Relaxed structures: Fm-3m AgBr(100) on Pm-3m BaSnO3(100)

1 cell of AgBr(100) on 1 of BaSnO3(100), with [01-1] along [010]; the film is strained by +1.6% and +1.6% in the plane and −1.3% along its normal. The learned potential PET-MAD placed the film on the substrate, for up to three pairs of terminations. DFT then relaxed up to 6 Å on each side of the interface, with the rest of the substrate held and the rest of the film rigid, and the same atoms of each slab alone.

The interface (8 Ag, 5 Ba, 8 Br, 15 O and 5 Sn atoms), relaxed in r2SCAN+rVV10:
41
Lattice="4.1233 0 0 0 4.1233 0 0 0 56" pbc="T T F"
O 2.059 2.06 7.428
Ba 0.001 4.122 7.552
O 0 2.06 9.489
Sn 2.061 2.059 9.467
O 2.062 4.122 9.489
O 2.061 2.062 11.538
Ba 4.121 4.12 11.567
O 2.062 0 13.601
O 0 2.062 13.601
Sn 2.062 2.062 13.601
Ba 0 0 15.663
O 2.062 2.062 15.663
O 2.062 0 17.724
O 0 2.062 17.724
Sn 2.062 2.062 17.724
Ba 0 0 19.786
O 2.062 2.062 19.786
O 2.062 0 21.847
O 0 2.062 21.847
Sn 2.062 2.062 21.843
Ba 0.001 0.001 23.923
O 2.062 2.062 23.903
Sn 2.063 2.062 25.943
O 2.062 0.001 25.953
O 0.001 2.062 25.953
Ag 0.002 0.001 27.803
Br 2.064 2.064 28.639
Br 0.004 0.009 31.35
Ag 2.064 2.075 31.469
Ag 0.009 0.004 34.228
Br 2.071 2.066 34.228
Br 0.009 0.004 37.062
Ag 2.071 2.066 37.062
Ag 0.009 0.004 39.895
Br 2.071 2.066 39.895
Br 0.009 0.004 42.729
Ag 2.071 2.066 42.729
Br 2.077 2.077 45.509
Ag 0.02 0.015 45.689
Ag 2.072 2.079 48.264
Br 0.006 0.018 48.518

The strained slab of Fm-3m AgBr(100) alone (8 Ag and 8 Br atoms), relaxed in r2SCAN+rVV10:
16
Lattice="4.1233 0 0 0 4.1233 0 0 0 33.6" pbc="T T F"
Br 1.915 2.522 6.785
Ag 3.918 0.635 7.122
Ag 2.114 2.007 9.598
Br 0.038 4.089 9.774
Br 2.084 2.048 12.553
Ag 0.022 4.109 12.553
Ag 2.084 2.048 15.387
Br 0.022 4.109 15.387
Br 2.084 2.048 18.22
Ag 0.022 4.109 18.22
Ag 2.084 2.048 21.054
Br 0.022 4.109 21.054
Br 2.09 2.059 23.834
Ag 0.033 4.121 24.014
Ag 2.085 2.061 26.589
Br 0.019 0 26.843

The interface (8 Ag, 5 Ba, 8 Br, 15 O and 5 Sn atoms), relaxed in r2SCAN+rVV10:
41
Lattice="4.1233 0 0 0 4.1233 0 0 0 56" pbc="T T F"
O 4.122 2.059 7.332
O 2.064 4.122 7.332
Sn 2.06 2.06 7.35
Ba 4.122 4.12 9.323
O 2.062 2.061 9.377
O 0.001 2.061 11.433
Sn 2.062 2.06 11.438
O 2.064 4.122 11.433
Ba 0 0 13.493
O 2.062 2.062 13.493
O 2.062 0 15.555
O 0 2.062 15.555
Sn 2.062 2.062 15.555
Ba 0 0 17.616
O 2.062 2.062 17.616
O 2.062 0 19.678
O 0 2.062 19.678
Sn 2.062 2.062 19.678
Ba 0 0 21.717
O 2.062 2.062 21.737
O 2.062 0 23.775
O 0 2.062 23.775
Sn 2.062 2.061 23.812
Ba 0 0 25.714
O 2.062 2.061 25.87
Ag 2.064 2.06 28.275
Br 0.003 4.119 28.837
Br 2.063 2.062 31.471
Ag 4.121 0.015 31.62
Ag 2.071 2.029 34.365
Br 0.01 4.091 34.365
Br 2.071 2.029 37.198
Ag 0.01 4.091 37.198
Ag 2.071 2.029 40.032
Br 0.01 4.091 40.032
Br 2.071 2.029 42.865
Ag 0.01 4.091 42.865
Br 0.016 4.102 45.646
Ag 2.082 2.04 45.826
Ag 0.011 4.104 48.401
Br 2.068 2.043 48.655
